Relaxed point defects in HgZn4Te5 (R3m)

Each is one defect in a periodic cell, named by the atoms that it adds and removes. Nearby atoms may have rearranged, and its site needn't be the most stable one. Unless it was free, the lattice is the bulk crystal's, which may come from another functional.

One interstitial Zn atom (Hg7Te35Zn29, charge +2), relaxed in r2SCAN+rVV10:
71
Lattice="-8.7095 -7.5427 0 2.1774 -11.314 0 0 -2.5142 17.8733" pbc="T T T"
Te -6.606 -16.313 1.153
Te -0.083 -12.601 1.228
Te -4.337 -12.477 1.226
Te -2.087 -8.856 1.218
Te -6.523 -8.849 1.155
Te -4.319 -5.012 1.154
Te -0.021 -5.002 1.225
Zn -6.549 -6.286 1.822
Zn -6.593 -16.316 3.828
Zn -6.525 -8.856 3.829
Zn -4.309 -4.993 3.827
Zn -4.375 -12.55 3.868
Zn 0 -12.577 3.87
Zn -2.158 -8.796 3.858
Zn -0.002 -5.016 3.886
Te -4.352 -17.602 4.651
Te -6.533 -13.826 4.658
Te -2.188 -13.819 4.652
Te 0.004 -10.074 4.671
Te -4.334 -10.046 4.668
Te -2.169 -6.293 4.658
Te 0.002 -2.513 4.666
Zn -6.54 -13.832 7.302
Zn -2.162 -13.828 7.29
Zn -4.361 -10.059 7.309
Zn -0.006 -10.047 7.312
Zn -2.173 -6.289 7.301
Zn -0.002 -2.533 7.307
Zn -4.373 -17.599 7.42
Te -6.544 -18.878 8.121
Te -4.344 -15.079 8.109
Te -6.527 -11.322 8.12
Te -2.173 -11.324 8.113
Te -4.352 -7.55 8.118
Te 0.006 -7.546 8.122
Te -2.176 -3.786 8.117
Zn -4.356 -15.084 10.741
Zn -6.539 -11.306 10.748
Zn -2.174 -11.329 10.738
Zn -0.004 -7.54 10.75
Zn -2.18 -3.771 10.742
Zn -6.533 -18.864 10.754
Zn -4.359 -7.539 10.755
Te -6.528 -16.349 11.57
Te -2.176 -16.346 11.58
Te -4.354 -12.576 11.58
Te 0.008 -12.581 11.586
Te -6.527 -8.802 11.602
Te -2.176 -8.814 11.565
Te 0.003 -5.03 11.576
Zn -6.505 -16.327 14.183
Zn -2.208 -16.339 14.199
Zn -4.342 -12.554 14.197
Zn 0.015 -12.599 14.204
Zn -6.526 -8.805 14.225
Zn -2.174 -8.837 14.177
Zn -0.026 -5.016 14.188
Te -6.533 -13.816 15.006
Te -2.171 -13.835 15.026
Te 0.03 -10.069 14.999
Te -2.191 -6.312 14.992
Te -4.355 -17.611 15.071
Te -4.342 -10.064 15.066
Te 0.016 -2.528 15.067
Hg -6.55 -14.1 17.715
Hg -0.227 -9.88 17.702
Hg -1.982 -6.141 17.694
Hg -4.387 -17.427 17.828
Hg 2.026 -13.908 17.818
Hg -2.175 -13.818 17.758
Hg -4.196 -10.148 17.818

One interstitial Zn atom (Hg7Te35Zn29, charge +1, atomic moments summing to 0.6 μB), relaxed in r2SCAN+rVV10:
71
Lattice="-8.7095 -7.5427 0 2.1774 -11.314 0 0 -2.5142 17.8733" pbc="T T T"
Te -4.315 -5.019 1.147
Te -6.616 -16.31 1.151
Te -0.089 -12.605 1.223
Te -4.312 -12.494 1.222
Te -6.549 -8.876 1.17
Te -2.109 -8.811 1.202
Te 0.004 -4.967 1.21
Zn -6.558 -6.301 1.836
Zn -6.573 -16.319 3.821
Zn -4.36 -12.56 3.85
Zn -6.527 -8.854 3.836
Zn -2.16 -8.801 3.831
Zn -4.318 -4.995 3.814
Zn -0.001 -5.029 3.849
Zn -0.001 -12.573 3.85
Te -4.348 -17.604 4.687
Te -6.527 -13.822 4.656
Te -2.181 -13.821 4.663
Te -4.329 -10.053 4.669
Te 0.007 -10.069 4.666
Te -2.169 -6.297 4.654
Te -0.005 -2.523 4.668
Zn -6.537 -13.826 7.292
Zn -2.173 -13.831 7.294
Zn -4.352 -10.05 7.303
Zn -0.006 -10.051 7.302
Zn -2.173 -6.289 7.291
Zn -0.004 -2.529 7.301
Zn -4.37 -17.601 7.387
Te -6.546 -18.877 8.128
Te -4.351 -15.077 8.121
Te -6.523 -11.315 8.118
Te -2.172 -11.323 8.116
Te -4.348 -7.543 8.131
Te 0.009 -7.545 8.116
Te -2.179 -3.784 8.121
Zn -4.357 -15.084 10.744
Zn -6.538 -11.305 10.743
Zn -2.173 -11.327 10.739
Zn 0.001 -7.543 10.743
Zn -2.181 -3.771 10.745
Zn -6.538 -18.869 10.752
Zn -4.357 -7.539 10.758
Te -6.526 -16.354 11.57
Te -2.179 -16.344 11.585
Te -4.353 -12.574 11.575
Te 0.003 -12.581 11.591
Te -6.528 -8.8 11.598
Te -2.173 -8.811 11.563
Te 0.006 -5.031 11.568
Zn -6.51 -16.335 14.188
Zn -2.199 -16.34 14.21
Zn -4.344 -12.562 14.194
Zn 0.005 -12.586 14.212
Zn -6.53 -8.809 14.227
Zn -2.182 -8.823 14.177
Zn -0.018 -5.018 14.183
Te -6.531 -13.823 14.991
Te -2.173 -13.834 15.04
Te 0.013 -10.056 14.999
Te -2.179 -6.303 14.991
Te -4.354 -17.612 15.075
Te -4.343 -10.069 15.051
Te 0.005 -2.526 15.055
Hg -6.514 -14.009 17.731
Hg -0.136 -9.898 17.741
Hg -2.068 -6.21 17.73
Hg -4.386 -17.458 17.85
Hg 2.044 -13.915 17.83
Hg -2.166 -13.787 17.788
Hg -4.266 -10.156 17.821

Te in place of one Hg atom (Hg6Te36Zn28, charge +2), relaxed in r2SCAN+rVV10:
70
Lattice="-8.7095 -7.5427 0 2.1774 -11.314 0 0 -2.5142 17.8733" pbc="T T T"
Te 2.117 -11.26 0.236
Te -4.397 -12.602 1.166
Te -6.419 -8.818 1.234
Te -2.236 -8.847 1.181
Te 0.042 -5.06 1.182
Te -4.331 -4.976 1.188
Te -6.541 -16.202 1.283
Te -0.101 -12.64 1.276
Zn -4.359 -12.573 3.817
Zn -2.206 -8.788 3.829
Zn -4.353 -5.016 3.833
Zn 0.002 -5.05 3.829
Zn -6.543 -8.793 3.906
Zn -6.533 -16.36 3.967
Zn 0.013 -12.565 3.959
Te -4.356 -10.072 4.643
Te -2.178 -6.286 4.628
Te -4.333 -17.601 4.665
Te -6.523 -13.826 4.66
Te -2.187 -13.83 4.651
Te -0.022 -10.047 4.661
Te 0.013 -2.541 4.656
Zn -4.36 -17.599 7.318
Zn -6.537 -13.827 7.312
Zn -2.187 -13.824 7.303
Zn -4.362 -10.051 7.292
Zn -0.004 -10.05 7.313
Zn -2.174 -6.286 7.275
Zn -0.001 -2.521 7.308
Te -6.533 -18.863 8.107
Te -4.354 -15.09 8.114
Te -6.528 -11.318 8.108
Te -2.18 -11.313 8.101
Te -4.344 -7.541 8.099
Te 0.001 -7.545 8.105
Te -2.181 -3.781 8.098
Zn -6.53 -18.857 10.737
Zn -4.358 -15.084 10.741
Zn -6.541 -11.313 10.735
Zn -2.19 -11.316 10.726
Zn -4.338 -7.527 10.725
Zn 0.002 -7.547 10.731
Zn -2.181 -3.768 10.727
Te -0.006 -12.569 11.54
Te -6.51 -8.797 11.539
Te -0.001 -5.042 11.544
Te -6.531 -16.349 11.572
Te -2.171 -16.341 11.57
Te -4.357 -12.575 11.576
Te -2.171 -8.806 11.564
Zn -0.007 -12.56 14.15
Zn -6.509 -8.809 14.144
Zn -0.001 -5.034 14.149
Zn -6.54 -16.331 14.19
Zn -2.182 -16.34 14.188
Zn -4.343 -12.573 14.19
Zn -2.176 -8.8 14.179
Te 0.007 -2.515 14.885
Te -4.358 -17.617 15.004
Te -6.527 -13.82 15.015
Te -2.159 -13.837 15.029
Te -4.345 -10.063 15.028
Te 0.006 -10.065 15.031
Te -2.167 -6.285 15.021
Hg -4.259 -17.589 17.731
Hg -6.56 -13.862 17.751
Hg -2.276 -13.821 17.773
Hg -0.164 -10.048 17.772
Hg -4.284 -9.935 17.767
Hg -2.105 -6.4 17.758

Te in place of one Hg atom (Hg6Te36Zn28, charge +1, atomic moments summing to 0.6 μB), relaxed in r2SCAN+rVV10:
70
Lattice="-8.7095 -7.5427 0 2.1774 -11.314 0 0 -2.5142 17.8733" pbc="T T T"
Te 2.113 -11.215 0.727
Te -4.449 -12.619 1.157
Te -6.325 -8.869 1.231
Te -2.2 -8.84 1.159
Te -4.319 -5.007 1.185
Te 0.002 -5.046 1.163
Te -6.491 -16 1.298
Te -0.231 -12.697 1.262
Zn -4.363 -12.569 3.804
Zn -2.176 -8.798 3.805
Zn -4.369 -5.031 3.832
Zn 0.002 -5.019 3.81
Zn -6.545 -16.292 3.933
Zn -0.04 -12.595 3.899
Zn -6.498 -8.819 3.868
Te -4.362 -17.608 4.632
Te -0.002 -10.065 4.631
Te -2.17 -6.287 4.611
Te 0.007 -2.512 4.624
Te -2.217 -13.85 4.679
Te -6.534 -13.781 4.702
Te -4.319 -10.077 4.664
Zn -4.361 -17.607 7.275
Zn -6.532 -13.806 7.329
Zn -2.208 -13.836 7.315
Zn -0.004 -10.051 7.277
Zn -4.34 -10.049 7.297
Zn -2.17 -6.282 7.252
Zn -0.001 -2.514 7.268
Te -6.535 -18.862 8.097
Te -4.366 -15.108 8.123
Te -6.524 -11.297 8.113
Te -2.169 -11.321 8.108
Te -4.341 -7.533 8.092
Te 0.003 -7.547 8.094
Te -2.178 -3.777 8.085
Zn -6.535 -18.868 10.73
Zn -4.364 -15.089 10.747
Zn -6.544 -11.31 10.737
Zn -2.176 -11.33 10.731
Zn 0.003 -7.551 10.721
Zn -4.342 -7.528 10.72
Zn -2.178 -3.771 10.717
Te -6.51 -8.796 11.54
Te -0.001 -5.048 11.537
Te -6.534 -16.358 11.573
Te -2.171 -16.34 11.566
Te -4.355 -12.576 11.574
Te 0 -12.582 11.555
Te -2.17 -8.812 11.55
Zn 0.002 -4.947 14.15
Zn -6.545 -16.335 14.202
Zn -2.18 -16.339 14.191
Zn -4.337 -12.579 14.199
Zn 0.084 -12.625 14.175
Zn -6.598 -8.858 14.151
Zn -2.173 -8.806 14.169
Te -4.354 -17.632 14.971
Te -6.539 -13.819 14.989
Te -2.149 -13.834 15.025
Te -4.356 -10.054 14.994
Te 0.004 -10.089 15.008
Te -2.151 -6.286 14.987
Te 0.019 -2.533 15.077
Hg -4.19 -17.601 17.687
Hg -6.605 -13.851 17.727
Hg -4.263 -9.95 17.732
Hg -2.123 -6.382 17.724
Hg -2.338 -13.83 17.776
Hg -0.124 -10.059 17.752

Te in place of one Zn atom (Hg7Te36Zn27, charge +2), relaxed in r2SCAN+rVV10:
70
Lattice="-8.7095 -7.5427 0 2.1774 -11.314 0 0 -2.5142 17.8733" pbc="T T T"
Te -6.524 -16.328 1.13
Te -4.365 -12.571 1.126
Te -0.001 -12.567 1.137
Te -6.532 -8.782 1.134
Te -2.184 -8.797 1.137
Te -4.345 -5.029 1.135
Te 0.005 -5.037 1.131
Zn -6.524 -16.458 3.717
Zn 0.009 -12.557 3.735
Zn -4.242 -12.515 3.713
Zn -6.526 -8.801 3.731
Zn -2.161 -8.795 3.734
Zn -4.362 -5.029 3.733
Zn -0.116 -4.961 3.722
Te -6.531 -13.824 4.368
Te -2.149 -13.841 4.594
Te 0.001 -10.061 4.609
Te -4.338 -10.044 4.591
Te -6.513 -6.302 4.599
Te -2.194 -6.298 4.613
Te 0.012 -2.494 4.603
Zn -4.381 -17.714 7.192
Zn -2.057 -13.802 7.19
Zn -0.027 -10.17 7.206
Zn -4.219 -10.007 7.182
Zn -2.305 -6.233 7.216
Zn -0.072 -2.439 7.202
Te -6.556 -13.808 7.303
Te -6.555 -18.835 8.137
Te -2.178 -11.356 8.134
Te -4.391 -7.558 8.142
Te -2.13 -3.777 8.129
Te -4.076 -15.245 8.178
Te -6.494 -10.985 8.204
Te -0.28 -7.685 8.206
Zn -6.541 -18.864 10.786
Zn -4.335 -15.099 10.838
Zn -2.169 -11.328 10.78
Zn -4.357 -7.541 10.791
Zn -2.178 -3.762 10.773
Zn -6.536 -11.308 10.875
Zn -0.013 -7.545 10.874
Te -2.149 -16.358 11.62
Te -6.524 -16.348 11.597
Te -4.346 -12.585 11.601
Te 0.004 -12.578 11.61
Te -6.53 -8.787 11.63
Te -2.192 -8.824 11.618
Te -0.003 -5.029 11.613
Zn -6.528 -16.333 14.254
Zn -2.179 -16.339 14.27
Zn -4.351 -12.575 14.255
Zn -0.006 -12.569 14.253
Zn -6.536 -8.791 14.278
Zn -2.179 -8.8 14.271
Zn -0.013 -5.023 14.272
Te -4.353 -17.598 15.069
Te -6.531 -13.827 15.065
Te -2.173 -13.833 15.07
Te -4.352 -10.065 15.064
Te 0.011 -10.058 15.059
Te -2.177 -6.292 15.074
Te 0.001 -2.512 15.071
Hg -4.333 -17.598 17.832
Hg -6.546 -13.794 17.837
Hg -2.177 -13.816 17.844
Hg 2.166 -13.822 17.842
Hg -0.018 -10.067 17.828
Hg -4.36 -10.045 17.833
Hg -2.175 -6.272 17.846

Te in place of one Zn atom (Hg7Te36Zn27, charge +1, atomic moments summing to 0.6 μB), relaxed in r2SCAN+rVV10:
70
Lattice="-8.7095 -7.5427 0 2.1774 -11.314 0 0 -2.5142 17.8733" pbc="T T T"
Te -6.525 -16.367 1.117
Te -4.328 -12.55 1.124
Te -0.026 -5.013 1.082
Te 0.002 -12.576 1.156
Te -6.532 -8.8 1.154
Te -2.167 -8.793 1.151
Te -4.347 -5.039 1.153
Zn -6.505 -16.483 3.717
Zn -4.193 -12.522 3.722
Zn -0.047 -5.002 3.682
Zn 0.039 -12.591 3.766
Zn -6.515 -8.81 3.761
Zn -2.152 -8.796 3.756
Zn -4.318 -5.05 3.758
Te -6.473 -13.85 4.245
Te -2.119 -13.862 4.622
Te -4.32 -10.054 4.611
Te 0.011 -10.082 4.616
Te -6.49 -6.31 4.619
Te -2.14 -6.303 4.637
Te 0.043 -2.537 4.629
Te -7.013 -13.57 7.092
Zn -4.375 -17.597 7.242
Zn -2.125 -13.881 7.248
Zn -0.035 -10.202 7.224
Zn -4.204 -9.996 7.213
Zn -0.013 -2.429 7.25
Zn -2.28 -6.263 7.259
Te -6.541 -18.81 8.132
Te -4.248 -15.137 8.131
Te -2.184 -11.395 8.131
Te -4.404 -7.532 8.134
Te -2.112 -3.78 8.117
Te -6.454 -10.935 8.256
Te -0.338 -7.78 8.263
Zn -4.337 -15.084 10.747
Zn -2.177 -3.772 10.749
Zn -6.54 -18.854 10.771
Zn -2.171 -11.329 10.766
Zn -4.349 -7.543 10.777
Zn -6.511 -11.286 10.891
Zn -0.011 -7.566 10.893
Te -2.162 -16.35 11.594
Te -6.508 -16.347 11.604
Te -4.339 -12.586 11.608
Te 0.01 -12.583 11.594
Te -2.199 -8.837 11.647
Te 0.011 -5.032 11.597
Te -6.529 -8.766 11.655
Zn -6.52 -16.332 14.245
Zn -2.177 -16.335 14.232
Zn -4.348 -12.572 14.244
Zn -0.001 -12.571 14.232
Zn 0 -5.032 14.242
Zn -6.529 -8.771 14.289
Zn -2.183 -8.82 14.283
Te -2.177 -6.292 15.05
Te -4.344 -17.582 15.093
Te -6.523 -13.829 15.07
Te -2.165 -13.832 15.061
Te -4.359 -10.07 15.088
Te 0.021 -10.065 15.063
Te 0.006 -2.521 15.058
Hg -6.536 -13.812 17.847
Hg -2.151 -13.803 17.834
Hg 0.001 -10.056 17.841
Hg -2.216 -6.261 17.817
Hg -0.01 -2.539 17.829
Hg -4.341 -17.589 17.868
Hg -4.361 -10.061 17.862

Hg in place of one Te atom (Hg8Te34Zn28, charge +2), relaxed in r2SCAN+rVV10:
70
Lattice="-8.7095 -7.5427 0 2.1774 -11.314 0 0 -2.5142 17.8733" pbc="T T T"
Hg -2.087 -3.733 0.027
Te -4.565 -12.657 1.185
Te 0.008 -12.501 1.19
Te -2.171 -9.001 1.178
Te -6.509 -8.656 1.187
Te 0.088 -5.054 1.189
Te -4.344 -5.01 1.179
Hg -6.571 -16.362 1.315
Zn -4.357 -12.58 3.823
Zn 0.008 -12.572 3.833
Zn -6.593 -8.828 3.827
Zn -2.23 -8.78 3.806
Zn -4.379 -4.988 3.814
Zn -0.058 -5.038 3.824
Zn -6.56 -16.336 4.185
Te -2.181 -13.813 4.639
Te -4.389 -10.07 4.618
Te -0.054 -10.065 4.649
Te -6.528 -6.306 4.635
Te -2.22 -6.291 4.625
Te -6.56 -13.803 4.658
Te -0.026 -2.541 4.657
Zn -4.379 -17.596 7.314
Zn -6.557 -13.837 7.324
Zn -2.212 -13.83 7.289
Zn -4.377 -10.067 7.271
Zn -0.018 -10.053 7.319
Zn -2.21 -6.293 7.273
Zn -0.031 -2.537 7.308
Te -6.549 -18.874 8.118
Te -4.373 -15.097 8.124
Te -6.544 -11.324 8.114
Te -2.195 -11.322 8.106
Te -4.374 -7.563 8.104
Te -0.028 -7.546 8.121
Te -2.214 -3.789 8.11
Zn -6.548 -11.317 10.746
Zn -2.207 -11.321 10.737
Zn -4.37 -7.553 10.738
Zn -2.21 -3.779 10.742
Zn -6.553 -18.873 10.757
Zn -4.378 -15.099 10.759
Zn -0.024 -7.539 10.757
Te -6.556 -16.359 11.591
Te -2.194 -16.368 11.59
Te -4.369 -12.587 11.584
Te -0.029 -12.584 11.588
Te -6.539 -8.811 11.582
Te -2.189 -8.813 11.593
Te -0.019 -5.028 11.581
Zn -2.167 -16.362 14.212
Zn -6.558 -16.312 14.214
Zn -4.357 -12.574 14.201
Zn -0.058 -12.589 14.209
Zn -6.504 -8.826 14.194
Zn -2.184 -8.793 14.217
Zn -0.047 -5.044 14.198
Te -4.388 -17.625 15.017
Te -6.551 -13.807 15.039
Te -0.01 -2.5 14.999
Te -2.206 -13.868 15.071
Te -4.34 -10.074 15.071
Te 0.008 -10.081 15.059
Te -2.184 -6.303 15.113
Hg -4.185 -17.553 17.731
Hg 0 -2.721 17.707
Hg -2.335 -14.084 17.827
Hg -6.581 -13.637 17.78
Hg -4.212 -10.037 17.835
Hg -0.283 -9.976 17.794

Hg in place of one Te atom (Hg8Te34Zn28, charge -2), relaxed in r2SCAN+rVV10:
70
Lattice="-8.7095 -7.5427 0 2.1774 -11.314 0 0 -2.5142 17.8733" pbc="T T T"
Hg -4.484 -7.512 0.188
Hg -1.735 -3.56 0.188
Hg -2.196 -11.789 0.303
Hg -6.457 -11.281 0.418
Te 0.423 -12.24 1.048
Te -6.876 -8.645 1.027
Te 0.082 -5.476 1.045
Te -4.479 -13.116 1.059
Te -2.422 -9.072 1.144
Te -4.065 -4.897 1.128
Hg -6.693 -16.033 1.759
Zn -4.357 -12.635 3.645
Zn -6.548 -8.808 3.616
Zn 0.023 -5.104 3.639
Zn 0.077 -12.526 3.653
Zn -2.196 -8.821 3.722
Zn -4.309 -5.003 3.713
Zn -6.491 -16.267 4.196
Te -4.385 -10.101 4.541
Te -2.116 -13.789 4.559
Te -6.453 -6.31 4.631
Te -2.152 -6.316 4.598
Te 0.021 -2.569 4.553
Te -0.016 -10.06 4.686
Te -6.512 -13.725 4.801
Zn -4.322 -17.596 7.249
Zn -2.158 -13.802 7.192
Zn -4.383 -10.068 7.172
Zn -2.166 -6.285 7.206
Zn 0.004 -2.511 7.186
Zn -0.041 -10.059 7.295
Zn -6.538 -13.767 7.393
Te -6.526 -18.85 8.08
Te -4.322 -15.074 8.11
Te -2.223 -11.313 8.108
Te -4.326 -7.557 8.067
Te -0.008 -7.542 8.132
Te -2.162 -3.771 8.056
Te -6.537 -11.259 8.167
Zn -6.552 -18.818 10.731
Zn -2.246 -11.277 10.742
Zn -4.346 -7.489 10.694
Zn -2.171 -3.753 10.693
Zn -4.334 -15.047 10.756
Zn -6.537 -11.281 10.801
Zn -0.016 -7.533 10.765
Te -0.045 -12.55 11.497
Te -6.515 -8.747 11.531
Te -6.519 -16.31 11.584
Te -2.143 -16.31 11.579
Te -2.216 -8.764 11.591
Te -0.003 -5.026 11.602
Te -4.372 -12.558 11.674
Zn -0.072 -12.533 14.146
Zn -6.517 -8.713 14.164
Zn -6.52 -16.276 14.256
Zn -2.137 -16.245 14.25
Zn -2.269 -8.739 14.263
Zn 0.015 -5.122 14.277
Zn -4.386 -12.57 14.362
Te -0.012 -2.518 14.796
Te -0.057 -9.999 14.907
Te -4.309 -17.532 14.999
Te -4.408 -10.025 15.146
Te -6.536 -13.829 15.245
Te -2.166 -13.791 15.2
Te -2.184 -6.254 15.175
Hg -6.613 -20.208 17.322
Hg -0.023 -10.833 17.691
Hg -4.444 -18.55 17.795

Hg in place of one Te atom (Hg8Te34Zn28, charge -4), loosely relaxed in r2SCAN+rVV10:
70
Lattice="-8.7095 -7.5427 0 2.1774 -11.314 0 0 -2.5142 17.8733" pbc="T T T"
Hg -4.606 -7.772 0.169
Hg -2.074 -11.23 0.333
Hg -6.585 -11.461 0.479
Hg -2.052 -3.514 0.455
Te 0.456 -12.16 1.044
Te -2.095 -8.54 0.954
Te -4.369 -5.008 0.999
Te -4.209 -12.804 1.053
Te -6.975 -8.798 1.097
Te -0.125 -5.418 1.154
Hg 0.818 -8.901 1.446
Hg -4.958 -15.672 1.75
Zn -4.356 -12.564 3.634
Zn 0.018 -12.499 3.6
Zn -2.187 -8.78 3.553
Zn -4.348 -5.079 3.598
Zn -6.556 -8.837 3.652
Zn -0.054 -5.008 3.693
Zn -6.481 -16.272 3.758
Te -2.148 -13.835 4.524
Te -4.345 -10.053 4.523
Te -2.198 -6.316 4.615
Te -0.031 -2.519 4.609
Te -6.55 -13.756 4.664
Te -0.013 -10.027 4.652
Te -6.505 -6.354 4.665
Zn -2.192 -13.851 7.145
Zn -4.382 -10.071 7.151
Zn -2.218 -6.322 7.207
Zn -0.034 -2.54 7.216
Zn -4.365 -17.645 7.257
Zn -6.556 -13.826 7.254
Zn -0.061 -10.084 7.25
Te -6.571 -18.886 8.1
Te -4.358 -15.112 8.085
Te -2.239 -11.357 8.088
Te -6.547 -11.319 8.101
Te -4.367 -7.591 8.108
Te -0.03 -7.565 8.097
Te -2.204 -3.81 8.072
Zn -6.595 -18.879 10.744
Zn -4.382 -15.129 10.739
Zn -6.588 -11.368 10.746
Zn -2.276 -11.352 10.743
Zn -4.392 -7.573 10.742
Zn -0.049 -7.596 10.735
Zn -2.221 -3.814 10.719
Te -0.078 -12.614 11.534
Te -6.577 -8.846 11.518
Te -6.568 -16.372 11.578
Te -2.192 -16.38 11.588
Te -4.421 -12.634 11.638
Te -2.237 -8.839 11.593
Te -0.049 -5.099 11.581
Zn -0.126 -12.606 14.215
Zn -6.678 -8.835 14.181
Zn -6.615 -16.437 14.293
Zn -2.206 -16.38 14.291
Zn -2.298 -8.84 14.3
Zn -0.079 -5.145 14.285
Zn -4.45 -12.651 14.356
Te -0.134 -2.617 14.937
Te -4.354 -17.663 14.998
Te -0.156 -10.137 15.043
Te -4.504 -10.107 15.087
Te -6.612 -13.917 15.204
Te -2.242 -13.882 15.17
Te -2.239 -6.346 15.214
Hg -6.644 -17.117 17.296
Hg -5.587 -19.979 17.412

Hg in place of one Te atom (Hg8Te34Zn28, charge +1, atomic moments summing to 0.6 μB), relaxed in r2SCAN+rVV10:
70
Lattice="-8.7095 -7.5427 0 2.1774 -11.314 0 0 -2.5142 17.8733" pbc="T T T"
Hg -1.982 -3.559 0.033
Hg -2.177 -11.837 0.067
Hg -4.239 -7.494 0.123
Te -4.496 -12.967 1.074
Te 0.359 -12.298 1.097
Te -6.563 -8.729 1.142
Te -4.293 -4.886 1.106
Te -2.225 -9.134 1.169
Te 0.09 -5.095 1.166
Hg -6.961 -16.09 1.629
Zn -4.367 -12.6 3.698
Zn 0.004 -12.559 3.709
Zn -4.386 -4.98 3.73
Zn -6.584 -8.809 3.773
Zn -2.226 -8.786 3.784
Zn -0.056 -5.039 3.805
Zn -6.623 -16.317 4.231
Te -4.37 -17.596 4.601
Te -2.176 -13.802 4.592
Te -4.398 -10.093 4.578
Te -2.232 -6.288 4.603
Te -0.033 -2.526 4.623
Te -6.554 -13.768 4.702
Te -0.094 -10.095 4.71
Zn -2.205 -13.825 7.246
Zn -4.385 -10.082 7.23
Zn -2.21 -6.288 7.249
Zn -4.378 -17.597 7.274
Zn -6.551 -13.824 7.347
Zn -0.037 -2.529 7.266
Zn -0.047 -10.071 7.355
Te -6.55 -18.873 8.113
Te -4.362 -15.097 8.118
Te -6.555 -11.313 8.124
Te -2.225 -11.335 8.127
Te -4.372 -7.569 8.074
Te -0.034 -7.546 8.124
Te -2.21 -3.784 8.101
Zn -4.356 -7.539 10.71
Zn -2.199 -3.773 10.74
Zn -6.547 -18.878 10.753
Zn -4.372 -15.097 10.758
Zn -6.544 -11.326 10.757
Zn -2.228 -11.324 10.756
Zn -0.029 -7.539 10.763
Te -6.516 -8.811 11.549
Te -6.557 -16.361 11.585
Te -2.185 -16.362 11.588
Te -4.375 -12.595 11.628
Te -0.035 -12.578 11.587
Te -2.199 -8.81 11.6
Te -0.015 -5.029 11.601
Zn -6.535 -16.329 14.219
Zn -2.166 -16.334 14.226
Zn -0.054 -12.618 14.223
Zn -6.512 -8.808 14.158
Zn -2.241 -8.809 14.234
Zn -0.016 -5.06 14.241
Zn -4.35 -12.571 14.268
Te -4.366 -17.622 15.01
Te -0.013 -10.081 15.033
Te 0.005 -2.508 14.99
Te -2.194 -13.869 15.142
Te -6.536 -13.835 15.084
Te -4.373 -10.07 15.147
Te -2.18 -6.299 15.112
Hg -6.136 -20.764 17.704
Hg -0.466 -9.994 17.748
Hg -4.621 -18.209 17.754
Hg -6.41 -13.77 17.867

Hg in place of one Te atom (Hg8Te34Zn28, charge -1, atomic moments summing to 0.6 μB), relaxed in r2SCAN+rVV10:
70
Lattice="-8.7095 -7.5427 0 2.1774 -11.314 0 0 -2.5142 17.8733" pbc="T T T"
Hg -1.861 -3.599 0.113
Hg -2.196 -11.833 0.213
Hg -4.406 -7.521 0.18
Hg -6.5 -11.227 0.255
Te 0.394 -12.271 1.042
Te -6.813 -8.616 1.047
Te -4.522 -13.021 1.073
Te -2.329 -9.104 1.137
Te 0.067 -5.37 1.071
Te -4.214 -4.881 1.099
Hg -6.772 -15.918 1.817
Zn -6.541 -8.78 3.645
Zn -4.351 -12.615 3.683
Zn 0.075 -12.516 3.665
Zn -2.175 -8.799 3.734
Zn 0.026 -5.067 3.687
Zn -4.346 -4.986 3.711
Zn -6.547 -16.261 4.257
Te -4.373 -10.075 4.537
Te -2.116 -13.783 4.556
Te -6.485 -6.285 4.63
Te -2.171 -6.289 4.571
Te 0.025 -2.538 4.562
Te -0.037 -10.071 4.714
Te -6.513 -13.707 4.815
Zn -2.158 -13.804 7.198
Zn -4.377 -10.057 7.179
Zn -2.166 -6.28 7.195
Zn 0.003 -2.506 7.198
Zn -4.322 -17.597 7.259
Zn -0.04 -10.07 7.33
Zn -6.535 -13.765 7.408
Te -6.52 -18.853 8.092
Te -4.321 -15.078 8.107
Te -2.225 -11.319 8.114
Te -4.319 -7.554 8.074
Te -0.01 -7.543 8.127
Te -2.162 -3.772 8.05
Te -6.534 -11.254 8.16
Zn -6.536 -18.845 10.737
Zn -4.326 -15.078 10.747
Zn -2.237 -11.308 10.747
Zn -4.341 -7.527 10.71
Zn -2.171 -3.767 10.686
Zn -6.527 -11.296 10.788
Zn -0.016 -7.535 10.759
Te -0.03 -12.571 11.519
Te -6.51 -8.78 11.548
Te -6.523 -16.327 11.57
Te -2.137 -16.339 11.574
Te -2.194 -8.796 11.605
Te 0.003 -5.029 11.588
Te -4.365 -12.586 11.659
Zn -6.496 -16.311 14.227
Zn -2.115 -16.28 14.23
Zn -0.039 -12.61 14.157
Zn -6.51 -8.789 14.171
Zn 0.033 -5.113 14.242
Zn -4.353 -12.586 14.328
Zn -2.25 -8.789 14.267
Te -0.011 -10.063 14.913
Te 0.005 -2.547 14.894
Te -4.296 -17.581 14.958
Te -2.158 -6.287 15.136
Te -6.514 -13.853 15.192
Te -2.16 -13.833 15.187
Te -4.378 -10.063 15.16
Hg -6.544 -20.284 17.502
Hg -4.555 -18.331 17.724
Hg -0.058 -10.623 17.675
